Relaxed point defects in Te4SeZn5 (C2)

Each is one defect in a periodic cell, named by the atoms that it adds and removes. Nearby atoms may have rearranged, and its site needn't be the most stable one. Unless it was free, the lattice is the bulk crystal's, which may come from another functional.

Sb in place of one Te atom (SbSe6Te23Zn30, atomic moments summing to 0.6 μB), relaxed in r2SCAN:
60
Lattice="6.7315 -9.0373 0.0044 6.7315 9.0373 0.0044 -0.003 0 13.4727" pbc="T T T"
Te 0.012 -0.005 0.001
Zn 8.721 -4.566 0.745
Zn 2.011 -1.586 0.761
Zn 8.732 1.433 0.766
Te 10.767 -3.008 1.337
Te 4.031 0.007 1.34
Te 10.766 3.007 1.335
Zn 6.136 -7.454 2.038
Zn 6.125 -1.429 2.043
Zn 6.112 4.562 2.034
Se 8.04 -5.984 2.656
Se 8.07 -0.004 2.686
Se 8.062 5.977 2.651
Zn 10.015 -1.414 3.303
Zn 3.181 1.58 3.308
Zn 10.015 4.599 3.297
Te 5.389 -3.013 4.014
Te 12.156 -0.008 4.014
Te 5.368 2.973 4.007
Zn 7.411 -4.6 4.618
Zn 7.41 1.417 4.622
Zn 7.49 7.438 4.56
Te 9.417 -3.014 5.331
Sb 2.687 0.015 5.335
Te 9.411 2.999 5.335
Zn 4.629 -1.559 6.081
Zn 11.453 1.472 6.068
Zn 4.727 4.49 6.05
Te 6.735 -6.029 6.737
Te 6.69 -0.011 6.728
Te 6.752 6.046 6.718
Zn 8.727 -1.536 7.404
Zn 2.072 1.483 7.369
Zn 8.741 4.482 7.413
Te 10.766 -0.008 8.143
Te 4.049 -3.05 8.167
Te 4.06 3.052 8.156
Zn 6.029 1.431 8.846
Zn 6.053 -4.615 8.864
Zn 6.054 7.463 8.85
Te 8.065 -3.015 9.47
Te 1.34 0.017 9.455
Te 8.064 2.997 9.467
Zn 3.437 -1.42 10.172
Zn 10.182 1.59 10.181
Zn 3.46 4.629 10.186
Se 5.392 -6.034 10.795
Se 5.383 -0.002 10.778
Se 5.406 6.036 10.789
Zn 7.326 -7.457 11.44
Zn 7.315 -1.425 11.426
Zn 7.318 4.584 11.432
Te 2.686 -3.021 12.131
Te 9.422 -0.003 12.141
Te 2.692 3.02 12.13
Zn 4.727 -4.588 12.706
Zn 11.468 -1.57 12.713
Zn 4.714 1.426 12.699
Te 6.715 -3.001 13.466
Te 6.721 2.992 13.466

Sb in place of one Te atom (SbSe6Te23Zn30, charge +1), relaxed in r2SCAN:
60
Lattice="6.7315 -9.0373 0.0044 6.7315 9.0373 0.0044 -0.003 0 13.4727" pbc="T T T"
Te 7.109 3.153 0.123
Zn 8.738 -4.602 0.734
Zn 2.009 -1.51 0.75
Zn 8.9 0.903 0.909
Sb 10.04 3.159 1.107
Te 10.772 -3.032 1.335
Te 4.085 0.036 1.352
Zn 6.058 -1.574 2.047
Zn 6.185 4.681 2.1
Zn 6.5 -7.731 2.156
Se 8.077 -5.997 2.693
Se 7.999 6.218 2.735
Se 7.967 -0.185 2.809
Zn 9.982 -1.517 3.33
Zn 3.321 1.633 3.314
Zn 9.81 4.614 3.256
Te 5.277 -3.119 3.986
Te 12.005 0.053 4.024
Te 5.423 3.034 4.004
Zn 7.361 -4.586 4.645
Zn 7.401 1.418 4.669
Zn 7.36 7.578 4.689
Te 2.69 0.042 5.328
Te 9.402 -3.069 5.362
Te 9.361 3.029 5.352
Zn 4.688 -1.563 6.036
Zn 11.392 1.541 6.115
Zn 4.739 4.486 6.081
Te 6.716 -6.03 6.741
Te 6.713 -0.043 6.746
Te 6.721 6.067 6.751
Zn 8.741 -1.554 7.421
Zn 2.037 1.529 7.394
Zn 8.732 4.523 7.426
Te 4.044 -2.996 8.146
Te 10.761 -0.005 8.153
Te 4.087 3.008 8.152
Zn 6.025 -4.592 8.841
Zn 6.098 1.446 8.842
Zn 6.056 7.502 8.857
Te 1.351 0.054 9.443
Te 8.081 -3.071 9.462
Te 8.104 3.028 9.494
Zn 3.49 -1.31 10.114
Zn 10.208 1.597 10.186
Zn 3.501 4.619 10.16
Se 5.42 -6.024 10.776
Se 5.48 0.015 10.782
Se 5.437 6.036 10.78
Zn 7.403 -7.389 11.404
Zn 7.292 -1.555 11.432
Zn 7.406 4.69 11.401
Te 2.723 -2.854 12.076
Te 9.408 -0.116 12.074
Te 2.835 3.017 12.151
Zn 4.6 -4.639 12.66
Zn 11.455 -1.624 12.699
Zn 4.819 1.37 12.709
Te 6.707 -8.995 13.41
Te 6.661 -3.131 13.474

Sb in place of one Te atom (SbSe12Te47Zn60, charge -1), relaxed in r2SCAN:
120
Lattice="13.4631 6.0249 0.0087 -6.7285 3.0124 -13.477 -6.7315 15.0622 -0.0044" pbc="T T T"
Te 6.736 9.039 -13.456
Te -0.007 12.052 -13.462
Te -6.73 15.063 -13.471
Te -0.001 18.065 -13.47
Zn -4.744 7.461 -12.707
Zn 2.001 10.482 -12.704
Zn -4.736 13.486 -12.709
Zn -11.449 16.506 -12.688
Zn 2.006 16.502 -12.698
Zn -4.739 19.516 -12.698
Te -2.692 9.033 -12.152
Te -9.417 18.093 -12.153
Te -9.424 12.062 -12.137
Te 4.045 12.051 -12.144
Te -2.695 15.066 -12.143
Te -2.697 21.093 -12.14
Zn -0.585 7.614 -11.428
Zn -7.329 10.622 -11.44
Zn 6.145 10.622 -11.398
Zn -0.593 13.64 -11.428
Zn -7.349 16.646 -11.423
Zn -0.586 19.669 -11.437
Se -5.393 6.039 -10.801
Se 1.336 9.053 -10.791
Se -5.384 12.037 -10.8
Se 1.338 15.07 -10.778
Se -5.405 18.081 -10.784
Se 1.322 21.088 -10.789
Zn 3.282 7.637 -10.175
Zn -3.441 10.616 -10.187
Zn 3.291 13.643 -10.185
Zn -10.182 13.683 -10.183
Zn -3.456 16.665 -10.185
Zn -3.478 4.558 -10.101
Te -1.336 6.031 -9.49
Te 5.382 9.029 -9.462
Te -1.339 12.047 -9.466
Te -8.053 15.052 -9.46
Te 5.396 15.062 -9.461
Te -1.348 18.08 -9.47
Zn -6.037 7.439 -8.857
Zn -6.039 13.475 -8.872
Zn 0.677 4.462 -8.837
Zn 7.489 7.516 -8.821
Zn 0.694 10.47 -8.847
Zn 0.686 16.513 -8.85
Sb -4.044 3.01 -8.149
Te 2.69 6.029 -8.141
Te -4.035 9.027 -8.145
Te 2.692 12.053 -8.141
Te -4.041 15.059 -8.146
Te 2.687 18.086 -8.144
Zn -2.012 7.468 -7.405
Zn 4.744 10.531 -7.41
Zn -2.009 13.538 -7.404
Zn -8.811 16.609 -7.44
Zn 4.714 16.555 -7.404
Zn -2.016 19.56 -7.391
Te 6.719 6.026 -6.733
Te -0.006 9.036 -6.737
Te -6.726 12.053 -6.74
Te 6.738 12.065 -6.713
Te 0.004 15.072 -6.737
Te -6.719 18.068 -6.739
Zn 2.014 7.512 -6.065
Zn -4.718 10.512 -6.072
Zn 8.754 10.45 -6.128
Zn 2.015 13.535 -6.065
Zn -4.722 16.544 -6.063
Zn 2.011 19.579 -6.063
Te -2.702 6.017 -5.321
Te 4.05 9.039 -5.334
Te -2.684 12.046 -5.333
Te 4.04 15.072 -5.325
Te -2.684 18.064 -5.324
Te 4.062 21.081 -5.335
Zn -0.694 4.45 -4.641
Zn 6.054 7.457 -4.619
Zn -0.687 10.471 -4.62
Zn -7.428 13.484 -4.614
Zn 6.039 13.49 -4.619
Zn -0.684 16.503 -4.616
Te 1.344 6.02 -4.011
Te -5.387 9.034 -4.006
Te 8.064 9.041 -3.991
Te 1.343 12.046 -4.008
Te -5.389 15.05 -4.003
Te 1.344 18.075 -4.004
Zn 3.45 4.603 -3.292
Zn -3.263 7.617 -3.304
Zn 10.174 7.615 -3.314
Zn 3.454 10.626 -3.301
Zn -3.28 13.638 -3.291
Zn 3.449 16.659 -3.285
Se -1.334 3.01 -2.698
Se 5.396 6.024 -2.682
Se -1.328 9.051 -2.679
Se 5.394 12.053 -2.681
Se -1.327 15.055 -2.699
Se 5.399 18.071 -2.666
Zn 0.586 1.572 -2.036
Zn 7.322 4.588 -2.033
Zn 0.591 7.597 -2.049
Zn 7.321 10.608 -2.035
Zn 0.592 13.619 -2.038
Zn 7.328 16.637 -2.029
Te 2.689 3.009 -1.335
Te 9.421 6.032 -1.332
Te 2.69 9.04 -1.338
Te -4.041 12.056 -1.328
Te 9.423 12.054 -1.328
Te 2.685 15.065 -1.327
Zn -2.002 4.443 -0.783
Zn 4.729 7.464 -0.77
Zn -2.001 10.486 -0.762
Zn 4.727 13.493 -0.769
Zn -2.001 16.485 -0.776
Zn 4.731 19.527 -0.757
Te 6.725 3.01 0.002
Te -0.01 6.026 -0.009
